Relaxed surfaces of Tb3Al6C6H2 (R-3m)

Miller indices refer to the conventional cell with roughly a = 3.5 Å, c = 61.2 Å. A slab's termination, or an adsorbate's site, needn't be the most stable one. Unless it was free, the lattice is the bulk crystal's, which may come from another functional.

A (10-11) slab (24 Al, 24 C, 8 H and 12 Tb atoms), relaxed in r2SCAN with the first 27 atoms held:
68
Lattice="3.45 0 0 -1.725 20.404 0 0 0 26.8965" pbc="T T F"
H 0 9.728 11.203
Al 0 6.498 11.361
C 0 4.506 11.458
Al 0 2.513 11.556
C 1.725 18.975 11.748
Al 1.725 16.29 11.88
C 1.725 13.6 12.011
C 1.725 7.241 12.322
Al 1.725 4.552 12.453
C 1.725 1.866 12.584
Al 0 18.329 12.777
C 0 16.335 12.874
Al 0 14.344 12.972
H 0 11.113 13.13
Tb 0 8.895 13.238
Tb 0 0.292 13.658
Tb 1.725 12.093 14.079
H 1.725 9.874 14.187
Al 1.725 6.643 14.345
C 1.725 4.652 14.442
Al 1.725 2.659 14.54
C 0 19.121 14.732
Al 0 16.435 14.864
C 0 13.746 14.995
C 0 7.387 15.306
Al 0 4.698 15.437
C 0 2.012 15.569
Tb 1.725 20.332 7.717
Tb 1.725 12.068 8.066
Al 1.725 2.337 8.511
H 0.003 10.352 8.487
C 1.725 4.291 8.586
Al 1.725 6.187 8.702
C 0 18.711 8.852
C 0.001 13.335 9.036
Al 0 16.659 9.03
C 0 7.104 9.354
C 0 1.643 9.545
Al 0 4.244 9.483
C 1.725 16.221 9.83
Al 1.725 18.288 9.904
Tb 1.725 8.776 10.006
H 1.725 11.08 9.965
Al 1.725 14.22 9.971
Tb 1.725 0.199 10.711
Tb 0 11.937 11.081
Al 1.725 18.49 15.694
C 1.725 16.475 15.783
Al 1.725 14.49 15.922
Tb 1.726 9.054 16.218
H 1.725 11.289 16.179
Tb 1.725 0.531 16.828
Al 0 6.815 17.335
Tb 0 12.219 17.319
C 0 4.887 17.428
H 0.001 9.941 17.362
Al 0 2.765 17.477
C 1.725 19.138 17.671
Al 1.725 16.775 17.767
C 1.725 13.851 17.929
C 1.725 2.469 18.244
Al 1.725 4.418 18.206
C 1.726 7.752 18.274
Al 0 18.543 18.506
Al 0 14.786 18.572
C 0 16.65 18.695
H 1.729 10.68 19.004
Tb 0.001 8.98 19.251
